Relaxed structures: Pnma Sb2S3(100) on P4/nmm WO3(001)

2 cells of Sb2S3(100) on 3 of WO3(001), with [010] along [110]; the film is strained by +0.2% and −2.3% in the plane and +1.0% along its normal. The learned potential PET-MAD placed the film on the substrate, for up to three pairs of terminations. DFT then relaxed up to 6 Å on each side of the interface, with the rest of the substrate held and the rest of the film rigid, and the same atoms of each slab alone.

The strained slab of Pnma Sb2S3(100) alone (48 S and 32 Sb atoms), relaxed in r2SCAN+rVV10:
80
Lattice="5.3025 5.3025 0 -10.6049 5.3025 0 0 0 35.84" pbc="T T F"
S -1.348 4.015 6.854
S 1.304 6.667 6.855
S -0.623 0.638 7.608
S 2.029 3.289 7.608
Sb -3.867 3.883 7.568
Sb -1.216 6.535 7.569
S -6.503 3.866 8.735
S -3.85 6.518 8.735
Sb -0.132 2.799 8.781
Sb 2.52 5.45 8.781
Sb -6.754 6.772 9.614
Sb -4.103 9.424 9.613
S -3.222 3.239 9.828
S -0.571 5.89 9.829
S -9.043 6.41 10.66
S -6.392 9.061 10.661
Sb -5.781 3.141 10.973
Sb -3.128 5.792 10.972
S -5.73 5.747 11.652
S -3.08 8.398 11.652
S -0.386 3.059 12.65
S 2.265 5.71 12.65
Sb -0.46 0.5 13.328
Sb 2.191 3.151 13.328
S -3.693 3.712 13.569
S -1.041 6.363 13.569
S -8.489 5.859 14.467
S -5.838 8.51 14.467
Sb -1.458 4.126 14.678
Sb 1.193 6.777 14.678
Sb -5.545 5.577 15.365
Sb -2.894 8.229 15.365
S -1.178 1.2 15.582
S 1.474 3.851 15.582
S -5.973 3.357 16.489
S -3.321 6.008 16.489
Sb -9.202 6.546 16.73
Sb -6.551 9.197 16.73
S -6.62 6.638 17.397
S -3.969 9.29 17.397
S -1.331 4.004 18.427
S 1.321 6.655 18.427
Sb -3.91 3.904 19.103
Sb -1.258 6.555 19.103
S -0.672 0.7 19.346
S 1.979 3.351 19.346
S -6.484 3.852 20.247
S -3.833 6.503 20.247
Sb -0.254 2.934 20.453
Sb 2.397 5.586 20.453
Sb -6.769 6.785 21.151
Sb -4.118 9.436 21.151
S -3.193 3.213 21.362
S -0.542 5.864 21.362
S -8.997 6.359 22.268
S -6.346 9.01 22.268
Sb -5.782 3.159 22.51
Sb -3.13 5.81 22.51
S -5.703 5.726 23.187
S -3.052 8.377 23.187
S -0.437 3.103 24.169
S 2.214 5.754 24.169
Sb -0.492 0.501 24.864
Sb 2.159 3.153 24.864
S -3.756 3.773 25.196
S -1.105 6.424 25.196
S -8.546 5.913 25.995
S -5.895 8.565 25.995
Sb -1.443 4.107 26.224
Sb 1.208 6.758 26.224
Sb -5.432 5.452 27.043
Sb -2.781 8.104 27.043
S -1.232 1.248 27.096
S 1.419 3.899 27.096
S -5.946 3.314 28.237
S -3.295 5.965 28.237
Sb -9.19 6.547 28.266
Sb -6.539 9.198 28.266
S -6.678 6.692 28.973
S -4.027 9.343 28.973
